Relaxed structures from a DFT study of the CsCl-type IrAl(110) / 7 atomic planes of N-terminated rock-salt TaN(111) / CsCl-type IrAl(110) junction

They can include metastable forms and reference structures, such as a clean host or a free molecule. Learned potentials proposed many of the starting structures, and made any amorphous part.

The stack (Al78Ir78N48Ta36), relaxed in r2SCAN under constraints:
240
Lattice="6.064 0 0 0 16.6742 0 0 0 41" pbc="T T F"
Al 1.516 0 6.5
Al 4.548 0 6.5
Ir 0 2.084 6.5
Ir 3.032 2.084 6.5
Al 1.516 4.169 6.5
Al 4.548 4.169 6.5
Ir 0 6.253 6.5
Ir 3.032 6.253 6.5
Al 1.516 8.337 6.5
Al 4.548 8.337 6.5
Ir 0 10.421 6.5
Ir 3.032 10.421 6.5
Al 1.516 12.506 6.5
Al 4.548 12.506 6.5
Ir 0 14.59 6.5
Ir 3.032 14.59 6.5
Ir 0 0 8.615
Ir 3.032 0 8.615
Al 1.516 2.084 8.615
Al 4.548 2.084 8.615
Ir 0 4.169 8.615
Ir 3.032 4.169 8.615
Al 1.516 6.253 8.615
Al 4.548 6.253 8.615
Ir 0 8.337 8.615
Ir 3.032 8.337 8.615
Al 1.516 10.421 8.615
Al 4.548 10.421 8.615
Ir 0 12.506 8.615
Ir 3.032 12.506 8.615
Al 1.516 14.59 8.615
Al 4.548 14.59 8.615
Ir 3.029 2.081 10.727
Ir 6.051 2.092 10.714
Ir 3.025 6.239 10.742
Al 1.52 8.33 10.731
Al 4.54 8.333 10.733
Ir 0 10.395 10.685
Ir 3.041 10.417 10.694
Al 1.516 12.527 10.711
Al 4.581 12.528 10.7
Ir 0.001 14.608 10.692
Ir 3.044 14.6 10.694
Al 4.536 16.658 10.741
Al 1.505 4.161 10.756
Al 4.541 4.16 10.758
Ir 6.057 6.249 10.752
Al 1.526 16.661 10.758
Ir 0.023 12.518 12.705
Ir 3.072 12.522 12.711
Al 1.501 2.048 12.842
Ir 6.053 8.388 12.813
Al 1.576 10.438 12.789
Ir 0.017 16.631 12.79
Ir 3.022 16.612 12.834
Al 4.524 2.007 12.889
Ir 3.016 4.136 12.869
Ir 6.04 4.138 12.873
Al 1.495 6.249 12.895
Al 4.533 6.247 12.897
Ir 3.031 8.375 12.861
Al 4.472 10.483 12.864
Al 1.477 14.541 12.908
Al 4.638 14.582 13.07
Ir 0.035 10.613 14.727
Ir 2.972 2.033 14.931
Ir 6.03 2.041 14.923
Ir 2.994 6.328 14.907
Ir 6.038 6.321 14.909
Al 2.173 12.033 14.859
Ir 2.986 14.392 14.939
Al 1.391 16.498 14.895
Al 4.553 8.414 14.993
Al 1.459 8.471 14.991
Al 1.489 4.161 15.123
Al 4.498 4.202 15.131
N 6.06 11.989 16.336
N 1.413 15.09 16.323
N 4.525 14.911 16.425
N 2.907 11.69 16.534
N 6.039 0.855 16.643
N 2.931 0.858 16.664
N 1.544 8.983 16.83
N 4.434 9 16.802
N 1.453 4.037 17.018
N 4.471 4.017 17.02
N 2.972 6.478 17.042
N 6 6.483 17.033
Ta 4.4 13.038 17.063
Ta 4.486 1.998 17.27
Ta 6.028 10.185 17.338
Ta 1.509 13.231 17.309
Ta 1.456 2.052 17.401
Ta 2.984 15.66 17.645
Ta 5.974 15.699 17.653
Ta 2.993 10.125 17.819
Ta 1.448 7.312 18.073
Ta 4.487 7.316 18.07
Ta 5.988 4.686 18.249
Ta 2.961 4.697 18.256
N 4.601 11.074 18.738
N 3.118 13.559 18.693
N 5.988 13.618 18.674
N 4.481 0.074 18.83
N 1.375 11.074 18.767
N 1.436 0.053 18.894
N 2.964 2.56 18.969
N 5.985 2.559 18.954
N 6 8.443 19.149
N 2.964 8.34 19.271
N 1.419 5.797 19.579
N 4.469 5.797 19.575
Ta 1.557 14.68 19.846
Ta 4.518 14.713 19.867
Ta 3.002 11.841 20.128
Ta 5.993 11.864 20.108
Ta 2.978 0.72 20.22
Ta 5.971 0.775 20.241
Ta 1.459 3.635 20.302
Ta 4.497 3.636 20.296
Ta 4.493 9.439 20.318
Ta 1.439 9.451 20.323
Ta 5.929 6.342 21.174
Ta 2.896 6.368 21.16
N 0.018 15.44 21.243
N 1.521 12.971 21.315
N 4.537 12.985 21.334
N 3.049 15.401 21.305
N 1.435 1.767 21.368
N 4.421 1.794 21.372
N 1.367 7.807 21.723
N 4.432 7.806 21.724
N 2.975 10.059 21.686
N 5.998 10.072 21.653
N 2.923 4.292 21.806
N 5.959 4.285 21.818
Ta 1.539 16.491 22.457
Ta 4.568 16.507 22.472
Ta 1.443 11.194 22.612
Ta 4.503 11.193 22.629
Ta 0.098 13.817 22.739
Ta 2.964 2.222 22.824
Ta 5.982 2.217 22.803
Ta 3.135 13.805 22.83
Ta 1.371 4.93 23.225
Ta 4.387 4.929 23.22
Ta 2.908 8.376 23.235
N 2.849 6.346 23.325
N 5.879 6.328 23.344
Ta 5.937 8.351 23.252
N 1.59 14.732 23.65
N 4.65 14.742 23.648
N 0.041 0.488 23.786
N 3.069 0.492 23.791
N 2.994 12.058 23.761
N 6.043 12.11 23.758
N 1.407 9.624 24.044
N 1.409 2.988 24.087
N 4.438 2.992 24.102
N 4.459 9.628 24.054
Al 5.391 6.387 25.542
Al 2.357 6.39 25.552
Al 1.862 14.742 25.578
Al 4.901 14.741 25.575
Al 1.996 10.618 25.728
Al 5.038 10.611 25.746
Al 1.983 2.152 25.784
Al 5.018 2.153 25.787
Ir 0.814 4.374 25.825
Ir 3.849 4.378 25.825
Ir 0.83 8.409 25.784
Ir 3.864 8.408 25.775
Ir 0.334 12.647 25.814
Ir 3.364 12.659 25.796
Ir 0.355 0.127 25.859
Ir 3.387 0.126 25.864
Al 1.992 0.123 27.887
Al 5.024 0.123 27.887
Ir 0.555 2.248 27.925
Ir 3.587 2.25 27.925
Al 2.174 4.329 27.883
Al 5.206 4.329 27.884
Ir 0.656 6.406 27.871
Ir 3.689 6.408 27.871
Al 2.192 8.468 27.888
Al 5.223 8.468 27.887
Ir 0.582 10.538 27.903
Ir 3.611 10.54 27.896
Al 1.998 12.66 27.859
Al 5.026 12.66 27.861
Ir 0.489 14.724 27.905
Ir 3.522 14.721 27.903
Ir 0.537 0.138 30.007
Ir 3.569 0.137 30.006
Al 2.077 2.225 30.017
Al 5.109 2.225 30.017
Ir 0.597 4.325 30.002
Ir 3.628 4.325 30.002
Al 2.123 6.397 29.992
Al 5.155 6.397 29.992
Ir 0.603 8.472 30.002
Ir 3.635 8.473 30.001
Al 2.086 10.564 30.009
Al 5.118 10.564 30.007
Ir 0.541 12.639 29.997
Ir 3.573 12.638 29.997
Al 2.048 14.724 29.997
Al 5.08 14.724 29.997
Al 2.085 0.14 32.113
Al 5.117 0.14 32.113
Ir 0.569 2.224 32.113
Ir 3.601 2.224 32.113
Al 2.085 4.309 32.113
Al 5.117 4.309 32.113
Ir 0.569 6.393 32.113
Ir 3.601 6.393 32.113
Al 2.085 8.477 32.113
Al 5.117 8.477 32.113
Ir 0.569 10.562 32.113
Ir 3.601 10.562 32.113
Al 2.085 12.646 32.113
Al 5.117 12.646 32.113
Ir 0.569 14.73 32.113
Ir 3.601 14.73 32.113
Ir 0.569 0.14 34.228
Ir 3.601 0.14 34.228
Al 2.085 2.224 34.228
Al 5.117 2.224 34.228
Ir 0.569 4.309 34.228
Ir 3.601 4.309 34.228
Al 2.085 6.393 34.228
Al 5.117 6.393 34.228
Ir 0.569 8.477 34.228
Ir 3.601 8.477 34.228
Al 2.085 10.562 34.228
Al 5.117 10.562 34.228
Ir 0.569 12.646 34.228
Ir 3.601 12.646 34.228
Al 2.085 14.73 34.228
Al 5.117 14.73 34.228

The stack (Al79Ir79N48Ta36), relaxed in r2SCAN under constraints:
242
Lattice="6.064 0 0 0 16.6742 0 0 0 41" pbc="T T F"
Al 1.516 0 6.5
Al 4.548 0 6.5
Ir 0 2.084 6.5
Ir 3.032 2.084 6.5
Al 1.516 4.169 6.5
Al 4.548 4.169 6.5
Ir 0 6.253 6.5
Ir 3.032 6.253 6.5
Al 1.516 8.337 6.5
Al 4.548 8.337 6.5
Ir 0 10.421 6.5
Ir 3.032 10.421 6.5
Al 1.516 12.506 6.5
Al 4.548 12.506 6.5
Ir 0 14.59 6.5
Ir 3.032 14.59 6.5
Ir 0 0 8.615
Ir 3.032 0 8.615
Al 1.516 2.084 8.615
Al 4.548 2.084 8.615
Ir 0 4.169 8.615
Ir 3.032 4.169 8.615
Al 1.516 6.253 8.615
Al 4.548 6.253 8.615
Ir 0 8.337 8.615
Ir 3.032 8.337 8.615
Al 1.516 10.421 8.615
Al 4.548 10.421 8.615
Ir 0 12.506 8.615
Ir 3.032 12.506 8.615
Al 1.516 14.59 8.615
Al 4.548 14.59 8.615
Ir 3.009 2.071 10.719
Ir 6.04 2.071 10.719
Al 1.529 4.178 10.708
Al 4.562 4.178 10.708
Ir 0.03 6.261 10.722
Ir 3.062 6.261 10.722
Ir 0.02 10.411 10.725
Ir 3.052 10.411 10.725
Al 1.509 12.49 10.724
Al 4.541 12.49 10.724
Ir 3.002 14.585 10.726
Ir 6.034 14.585 10.726
Al 1.483 16.661 10.726
Al 4.515 16.661 10.727
Al 1.548 8.335 10.754
Al 4.58 8.335 10.754
Al 1.439 2.072 12.815
Al 4.468 2.072 12.817
Ir 0.033 4.175 12.792
Ir 3.065 4.176 12.791
Ir 0.067 8.33 12.843
Ir 3.1 8.33 12.843
Ir 3.013 12.475 12.812
Ir 6.045 12.475 12.812
Ir 2.96 16.646 12.839
Ir 5.993 16.646 12.838
Al 1.612 6.283 12.872
Al 4.644 6.283 12.872
Al 1.596 10.378 12.881
Al 4.628 10.378 12.881
Al 1.432 14.562 12.852
Al 4.465 14.561 12.851
Ir 2.822 2.063 14.845
Ir 5.86 2.061 14.84
Al 1.635 4.246 14.931
Al 4.667 4.244 14.936
Ir 0.236 6.276 14.93
Ir 3.27 6.276 14.931
Ir 0.216 10.338 14.919
Ir 3.248 10.337 14.921
Ir 2.835 14.522 14.91
Ir 5.866 14.522 14.911
Al 1.469 12.435 15.025
Al 4.502 12.434 15.023
Al 1.296 16.646 15.075
Al 4.329 16.648 15.068
Al 1.765 8.313 15.359
Al 4.799 8.314 15.361
N 2.234 3.377 16.645
N 5.264 3.376 16.648
N 0.665 11.396 16.827
N 3.696 11.39 16.834
N 2.276 13.915 16.898
N 5.307 13.912 16.9
N 0.955 0.107 17.009
N 3.979 0.128 16.999
N 0.552 6.003 17.04
N 3.586 5.996 17.041
N 2.029 8.44 17.265
N 5.063 8.444 17.27
Ta 2.37 1.471 17.427
Ta 5.422 1.464 17.408
Ta 0.727 14.974 17.729
Ta 3.76 14.987 17.701
Ta 0.682 4.22 17.936
Ta 3.706 4.208 17.949
Ta 3.571 9.643 17.904
Ta 0.544 9.652 17.912
Ta 2.22 12.171 18.131
Ta 5.26 12.176 18.138
Ta 2.079 6.663 18.356
Ta 5.106 6.661 18.357
N 3.795 2.019 18.842
N 0.731 2.027 18.855
N 0.741 13.332 19.198
N 3.754 13.337 19.179
N 2.294 15.694 19.218
N 5.321 15.693 19.22
N 2.087 10.195 19.343
N 5.119 10.2 19.35
N 2.218 4.563 19.379
N 5.262 4.57 19.376
N 0.557 7.661 19.749
N 3.586 7.668 19.747
Ta 0.795 0.239 20.251
Ta 3.812 0.248 20.254
Ta 2.191 2.589 20.345
Ta 5.206 2.614 20.383
Ta 0.614 11.322 20.434
Ta 3.632 11.314 20.431
Ta 0.704 5.597 20.495
Ta 3.723 5.6 20.491
Ta 5.278 13.948 20.557
Ta 2.27 13.97 20.602
Ta 2.074 8.291 21.239
Ta 5.108 8.287 21.23
N 0.703 3.559 21.64
N 3.7 3.588 21.616
N 0.806 15.054 21.641
N 3.775 15.075 21.641
N 2.321 0.763 21.694
N 5.375 0.75 21.669
N 0.56 9.722 21.787
N 3.586 9.722 21.79
N 2.124 11.995 21.818
N 5.182 12.011 21.81
N 5.172 6.25 21.94
N 2.144 6.251 21.952
Ta 0.8 1.708 22.903
Ta 3.866 1.731 22.853
Ta 3.683 13.136 22.874
Ta 5.249 4.334 23.042
Ta 0.697 13.127 22.997
Ta 5.329 15.515 23.033
Ta 2.239 4.331 23.057
Ta 2.317 15.612 23.208
Ta 0.557 6.886 23.377
Ta 3.593 6.894 23.383
Ta 2.076 10.295 23.414
Ta 5.108 10.285 23.367
N 2.06 8.291 23.493
N 5.099 8.288 23.475
N 2.337 2.494 24.011
N 5.369 2.52 24.027
N 0.753 16.629 24.018
N 3.917 16.668 23.975
N 0.554 11.428 24.091
N 3.609 11.448 24.076
N 2.207 13.844 24.212
N 5.209 13.858 24.243
N 0.684 5 24.336
N 3.717 5.005 24.347
Al 1.723 8.457 25.724
Al 4.765 8.473 25.733
Al 1.246 0.093 25.88
Al 4.166 0.107 25.862
Ir 0.216 10.499 25.89
Ir 3.291 10.485 25.885
Al 4.778 12.846 25.856
Al 1.352 4.244 26.029
Al 4.401 4.239 26.029
Ir 2.733 14.687 25.984
Ir 2.731 2.214 26.089
Ir 5.766 2.19 26.083
Ir 0.173 6.444 26.052
Ir 3.212 6.447 26.055
Al 4.487 14.724 27.927
Ir 5.92 0.105 28.044
Al 1.597 10.621 27.969
Al 4.617 10.578 28.016
Ir 6.028 12.65 28.049
Ir 3.052 12.652 28.018
Al 1.35 14.684 27.958
Ir 2.896 0.102 28.104
Al 1.362 2.197 28.106
Al 4.387 2.197 28.101
Ir 2.96 4.334 28.138
Ir 5.99 4.33 28.139
Al 1.558 6.436 28.082
Al 4.593 6.441 28.086
Ir 0.054 8.517 28.057
Ir 3.076 8.515 28.055
Al 1.495 12.648 30.125
Al 4.509 12.648 30.116
Al 1.422 0.113 30.171
Al 4.467 0.114 30.171
Ir 2.945 2.21 30.197
Ir 5.977 2.217 30.201
Al 1.458 4.312 30.208
Al 4.487 4.312 30.209
Ir 3.012 6.417 30.19
Ir 6.045 6.416 30.19
Al 1.512 8.504 30.158
Al 4.545 8.503 30.159
Ir 3.02 10.568 30.163
Ir 6.06 10.561 30.179
Ir 2.966 14.721 30.167
Ir 5.997 14.723 30.167
Ir 2.986 0.139 32.285
Ir 6.018 0.139 32.285
Al 1.47 2.223 32.285
Al 4.502 2.223 32.285
Ir 2.986 4.308 32.285
Ir 6.018 4.308 32.285
Al 1.47 6.392 32.285
Al 4.502 6.392 32.285
Ir 2.986 8.476 32.285
Ir 6.018 8.476 32.285
Al 1.47 10.56 32.285
Al 4.502 10.56 32.285
Ir 2.986 12.645 32.285
Ir 6.018 12.645 32.285
Al 1.47 14.729 32.285
Al 4.502 14.729 32.285
Al 1.47 0.139 34.4
Al 4.502 0.139 34.4
Ir 2.986 2.223 34.4
Ir 6.018 2.223 34.4
Al 1.47 4.308 34.4
Al 4.502 4.308 34.4
Ir 2.986 6.392 34.4
Ir 6.018 6.392 34.4
Al 1.47 8.476 34.4
Al 4.502 8.476 34.4
Ir 2.986 10.56 34.4
Ir 6.018 10.56 34.4
Al 1.47 12.645 34.4
Al 4.502 12.645 34.4
Ir 2.986 14.729 34.4
Ir 6.018 14.729 34.4

The stack (Al77Ir77N48Ta36), relaxed in r2SCAN under constraints:
238
Lattice="6.064 0 0 0 16.6742 0 0 0 41" pbc="T T F"
Al 1.516 0 6.5
Al 4.548 0 6.5
Ir 0 2.084 6.5
Ir 3.032 2.084 6.5
Al 1.516 4.169 6.5
Al 4.548 4.169 6.5
Ir 0 6.253 6.5
Ir 3.032 6.253 6.5
Al 1.516 8.337 6.5
Al 4.548 8.337 6.5
Ir 0 10.421 6.5
Ir 3.032 10.421 6.5
Al 1.516 12.506 6.5
Al 4.548 12.506 6.5
Ir 0 14.59 6.5
Ir 3.032 14.59 6.5
Ir 0 0 8.615
Ir 3.032 0 8.615
Al 1.516 2.084 8.615
Al 4.548 2.084 8.615
Ir 0 4.169 8.615
Ir 3.032 4.169 8.615
Al 1.516 6.253 8.615
Al 4.548 6.253 8.615
Ir 0 8.337 8.615
Ir 3.032 8.337 8.615
Al 1.516 10.421 8.615
Al 4.548 10.421 8.615
Ir 0 12.506 8.615
Ir 3.032 12.506 8.615
Al 1.516 14.59 8.615
Al 4.548 14.59 8.615
Ir 3.029 2.08 10.728
Ir 6.052 2.091 10.715
Ir 3.025 6.238 10.74
Al 1.519 8.331 10.728
Al 4.54 8.334 10.729
Ir 0.001 10.398 10.685
Ir 3.04 10.421 10.693
Al 1.517 12.53 10.714
Al 4.578 12.532 10.702
Ir 0.001 14.607 10.693
Ir 3.043 14.601 10.697
Al 4.536 16.657 10.739
Al 1.506 4.16 10.755
Al 4.542 4.159 10.757
Ir 6.057 6.248 10.75
Al 1.526 16.66 10.758
Ir 0.022 12.522 12.706
Ir 3.069 12.527 12.726
Al 1.504 2.047 12.846
Ir 6.053 8.389 12.806
Al 1.584 10.442 12.791
Ir 0.014 16.629 12.787
Ir 3.021 16.609 12.837
Al 4.527 2.005 12.893
Ir 3.018 4.135 12.868
Ir 6.042 4.136 12.873
Al 1.496 6.249 12.89
Al 4.536 6.247 12.892
Ir 3.031 8.374 12.852
Al 4.465 10.485 12.854
Al 1.481 14.54 12.923
Al 4.635 14.581 13.085
Ir 0.026 10.605 14.707
Ir 2.982 2.032 14.936
Ir 6.036 2.039 14.931
Ir 2.995 6.33 14.901
Ir 6.042 6.324 14.903
Al 2.105 12.078 14.871
Al 1.382 16.524 14.883
Al 4.549 8.417 14.975
Al 1.461 8.47 14.98
Ir 2.994 14.393 14.994
Al 1.493 4.159 15.119
Al 4.503 4.203 15.122
N 6.062 12.007 16.287
N 1.416 15.151 16.29
N 2.9 11.711 16.526
N 4.521 14.916 16.47
N 2.963 0.858 16.663
N 6.053 0.858 16.668
N 1.549 9 16.813
N 4.425 9.017 16.78
N 1.463 4.036 17.014
N 4.489 4.025 17.01
N 2.962 6.489 17.035
N 6.014 6.486 17.026
Ta 4.413 13.007 17.033
Ta 4.509 2.004 17.284
Ta 6.029 10.189 17.307
Ta 1.477 2.053 17.408
Ta 1.489 13.201 17.392
Ta 2.963 15.664 17.632
Ta 6.016 15.661 17.645
Ta 2.991 10.139 17.813
Ta 4.496 7.326 18.033
Ta 1.455 7.337 18.078
Ta 2.978 4.701 18.243
Ta 6 4.691 18.24
N 5.935 13.602 18.641
N 1.364 11.148 18.718
N 4.605 11.119 18.687
N 3.135 13.662 18.73
N 4.5 0.013 18.846
N 1.492 0.041 18.911
N 6.007 2.548 18.96
N 2.996 2.557 18.963
N 5.986 8.481 19.107
N 2.963 8.358 19.257
N 4.487 5.817 19.549
N 1.43 5.803 19.56
Ta 1.443 14.665 19.903
Ta 4.653 14.72 19.934
Ta 3.005 11.903 20.077
Ta 5.951 11.933 20.12
Ta 6.008 0.71 20.25
Ta 3.025 0.757 20.25
Ta 1.481 3.635 20.293
Ta 4.514 3.652 20.279
Ta 1.417 9.508 20.289
Ta 4.473 9.482 20.278
Ta 2.919 6.401 21.114
Ta 5.952 6.387 21.137
N 3.058 15.427 21.248
N 1.435 1.77 21.384
N 4.515 1.788 21.366
N 1.447 12.985 21.385
N 4.592 12.969 21.378
N 0.036 15.391 21.393
N 5.948 10.105 21.61
N 2.998 10.159 21.633
N 4.438 7.845 21.667
N 1.373 7.86 21.665
N 2.95 4.327 21.788
N 5.99 4.324 21.796
Ta 1.581 16.488 22.474
Ta 4.574 16.495 22.492
Ta 1.42 11.175 22.563
Ta 3.114 13.722 22.67
Ta 6.004 2.243 22.82
Ta 3.022 2.262 22.776
Ta 4.545 11.19 22.755
Ta 0.094 13.838 23.047
Ta 1.401 4.992 23.2
Ta 4.423 4.988 23.187
Ta 2.885 8.417 23.183
Ta 5.917 8.419 23.247
N 2.88 6.39 23.282
N 5.907 6.385 23.31
N 4.53 14.706 23.728
N 1.708 14.756 23.699
N 0.075 0.51 23.767
N 3.088 0.538 23.777
N 2.956 12.067 23.835
N 6.044 12.039 23.867
N 1.458 3.049 24.045
N 4.397 9.61 23.951
N 1.411 9.67 23.961
N 4.482 3.058 24.077
Al 2.493 6.548 25.507
Al 5.504 6.536 25.508
Al 2.404 10.974 25.486
Al 1.89 14.854 25.603
Al 5.008 14.859 25.621
Al 2.082 2.281 25.744
Ir 1.025 8.546 25.67
Ir 4.024 8.572 25.666
Ir 0.462 12.799 25.723
Ir 3.457 0.235 25.827
Ir 0.43 0.269 25.837
Al 5.098 2.284 25.773
Ir 0.905 4.5 25.784
Ir 3.933 4.5 25.783
Ir 0.762 10.701 27.748
Ir 3.723 10.71 27.74
Al 5.137 12.733 27.713
Al 2.195 12.777 27.661
Al 2.09 0.247 27.848
Al 2.293 4.483 27.828
Al 5.322 4.478 27.828
Ir 0.79 6.561 27.797
Ir 3.83 6.563 27.801
Al 2.337 8.633 27.791
Al 5.373 8.676 27.751
Ir 3.63 14.831 27.793
Al 5.126 0.248 27.851
Ir 0.661 2.384 27.875
Ir 3.686 2.377 27.876
Ir 0.601 14.831 27.852
Al 2.222 10.704 29.846
Al 5.261 10.704 29.849
Ir 0.651 0.262 29.942
Ir 3.683 0.269 29.946
Al 5.227 2.361 29.948
Ir 0.718 4.468 29.931
Ir 3.751 4.465 29.931
Al 2.253 6.55 29.908
Al 5.286 6.551 29.907
Ir 0.732 8.619 29.91
Ir 3.772 8.614 29.921
Ir 0.674 12.77 29.909
Ir 3.703 12.771 29.903
Al 2.173 14.839 29.915
Al 5.195 14.838 29.918
Al 2.19 2.361 29.951
Al 2.21 0.274 32.028
Al 5.242 0.274 32.028
Ir 0.694 2.358 32.028
Ir 3.726 2.358 32.028
Al 2.21 4.442 32.028
Al 5.242 4.442 32.028
Ir 0.694 6.526 32.028
Ir 3.726 6.526 32.028
Al 2.21 8.611 32.028
Al 5.242 8.611 32.028
Ir 0.694 10.695 32.028
Ir 3.726 10.695 32.028
Al 2.21 12.779 32.028
Al 5.242 12.779 32.028
Ir 0.694 14.863 32.028
Ir 3.726 14.863 32.028
Ir 0.694 0.274 34.143
Ir 3.726 0.274 34.143
Al 2.21 2.358 34.143
Al 5.242 2.358 34.143
Ir 0.694 4.442 34.143
Ir 3.726 4.442 34.143
Al 2.21 6.526 34.143
Al 5.242 6.526 34.143
Ir 0.694 8.611 34.143
Ir 3.726 8.611 34.143
Al 2.21 10.695 34.143
Al 5.242 10.695 34.143
Ir 0.694 12.779 34.143
Ir 3.726 12.779 34.143
Al 2.21 14.863 34.143
Al 5.242 14.863 34.143

One of the parted halves (Al40Ir40N48Ta36), relaxed in r2SCAN with the first 32 atoms held:
164
Lattice="6.064 0 0 0 16.6742 0 0 0 41" pbc="T T F"
Ir 0.072 1.913 6.5
Ir 3.104 1.913 6.5
Al 1.588 3.998 6.5
Al 4.62 3.998 6.5
Ir 0.072 6.082 6.5
Ir 3.104 6.082 6.5
Al 1.588 8.166 6.5
Al 4.62 8.166 6.5
Ir 0.072 10.25 6.5
Ir 3.104 10.25 6.5
Al 1.588 12.335 6.5
Al 4.62 12.335 6.5
Ir 0.072 14.419 6.5
Ir 3.104 14.419 6.5
Al 1.588 16.503 6.5
Al 4.62 16.503 6.5
Al 1.588 1.913 8.615
Al 4.62 1.913 8.615
Ir 0.072 3.998 8.615
Ir 3.104 3.998 8.615
Al 1.588 6.082 8.615
Al 4.62 6.082 8.615
Ir 0.072 8.166 8.615
Ir 3.104 8.166 8.615
Al 1.588 10.25 8.615
Al 4.62 10.25 8.615
Ir 0.072 12.335 8.615
Ir 3.104 12.335 8.615
Al 1.588 14.419 8.615
Al 4.62 14.419 8.615
Ir 0.072 16.503 8.615
Ir 3.104 16.503 8.615
Ir 0.044 1.912 10.726
Ir 3.076 1.912 10.726
Al 1.551 3.996 10.744
Al 4.583 3.996 10.744
Ir 0.04 6.08 10.728
Ir 3.072 6.08 10.728
Al 1.578 8.16 10.714
Al 4.611 8.16 10.715
Ir 0.099 10.259 10.727
Ir 3.131 10.259 10.727
Al 1.627 12.334 10.734
Al 4.658 12.334 10.734
Ir 0.106 14.411 10.72
Ir 3.138 14.411 10.72
Al 1.588 16.508 10.71
Al 4.62 16.508 10.71
Ir 3.027 3.993 12.835
Ir 6.059 3.993 12.835
Ir 0.053 8.183 12.813
Ir 3.084 8.183 12.812
Al 1.679 10.267 12.847
Al 4.71 10.267 12.846
Ir 0.16 12.342 12.849
Ir 3.192 12.343 12.848
Al 1.697 14.405 12.832
Al 4.729 14.405 12.832
Ir 0.081 16.482 12.806
Ir 3.113 16.482 12.807
Al 1.498 1.937 12.863
Al 4.53 1.937 12.863
Al 1.491 6.055 12.867
Al 4.523 6.055 12.867
Ir 2.875 1.926 14.907
Ir 5.907 1.925 14.906
Ir 2.877 6.056 14.908
Ir 5.91 6.057 14.909
Al 1.475 8.085 14.944
Al 4.507 8.085 14.937
Ir 0.326 10.32 14.907
Ir 3.358 10.321 14.905
Ir 0.334 14.345 14.927
Ir 3.366 14.345 14.927
Al 1.501 16.561 14.942
Al 4.533 16.561 14.94
Al 1.865 12.334 15.173
Al 4.896 12.335 15.172
Al 1.346 4.005 15.274
Al 4.378 4.005 15.275
N 0.927 8.937 16.641
N 3.956 8.94 16.631
N 0.929 15.565 16.621
N 3.961 15.565 16.62
N 2.531 1.435 16.98
N 5.565 1.44 16.979
N 2.58 6.408 17.01
N 5.619 6.407 17.011
N 1.085 4.002 17.191
N 4.119 4.003 17.192
N 2.361 12.306 17.397
N 5.395 12.305 17.397
Ta 0.882 10.89 17.505
Ta 3.914 10.892 17.505
Ta 2.425 14.324 17.496
Ta 5.457 14.322 17.495
Ta 2.479 8.16 17.899
Ta 5.494 8.161 17.894
Ta 0.971 0.444 18.023
Ta 4.007 0.444 18.022
Ta 2.591 3.081 18.13
Ta 5.623 3.082 18.138
Ta 1.052 5.761 18.357
Ta 4.083 5.766 18.354
N 2.441 10.251 18.898
N 5.473 10.25 18.898
N 0.899 13.756 19.047
N 3.932 13.756 19.047
N 2.476 15.987 18.986
N 5.508 15.986 18.986
N 1.052 2.188 19.393
N 4.082 2.186 19.39
N 0.938 7.796 19.359
N 3.973 7.8 19.368
Ta 2.412 12.304 19.59
Ta 5.445 12.304 19.59
N 2.558 4.693 19.666
N 5.589 4.694 19.667
Ta 0.965 9.717 20.405
Ta 3.997 9.722 20.408
Ta 0.955 15.437 20.401
Ta 3.989 15.436 20.401
Ta 2.544 1.107 20.478
Ta 5.574 1.108 20.478
Ta 2.494 6.802 20.514
Ta 5.517 6.802 20.512
Ta 1.008 4.17 21.219
Ta 4.039 4.172 21.221
N 0.938 11.922 21.224
N 3.971 11.923 21.224
N 2.476 8.682 21.664
N 5.507 8.682 21.664
N 2.489 14.566 21.673
N 5.521 14.566 21.675
N 2.528 2.746 21.787
N 5.557 2.746 21.787
N 1.018 0.399 21.952
N 4.049 0.398 21.953
N 0.979 6.212 21.962
N 4.011 6.208 21.969
Ta 2.467 10.765 22.542
Ta 5.5 10.765 22.543
Ta 0.956 13.387 22.826
Ta 3.988 13.385 22.824
Ta 0.998 2.164 23.256
Ta 4.029 2.17 23.26
Ta 2.511 5.52 23.31
Ta 5.55 5.52 23.31
Ta 0.975 8.219 23.252
Ta 4.007 8.222 23.253
Ta 2.482 16.109 23.298
Ta 5.513 16.109 23.296
N 1.003 4.136 23.554
N 4.035 4.139 23.566
N 2.476 12.546 23.667
N 5.508 12.545 23.666
N 0.953 10.044 23.755
N 3.985 10.046 23.756
N 0.978 15.11 24.015
N 4.01 15.109 24.015
N 2.519 1.218 24.201
N 5.55 1.219 24.201
N 2.49 7.329 24.201
N 5.52 7.329 24.201
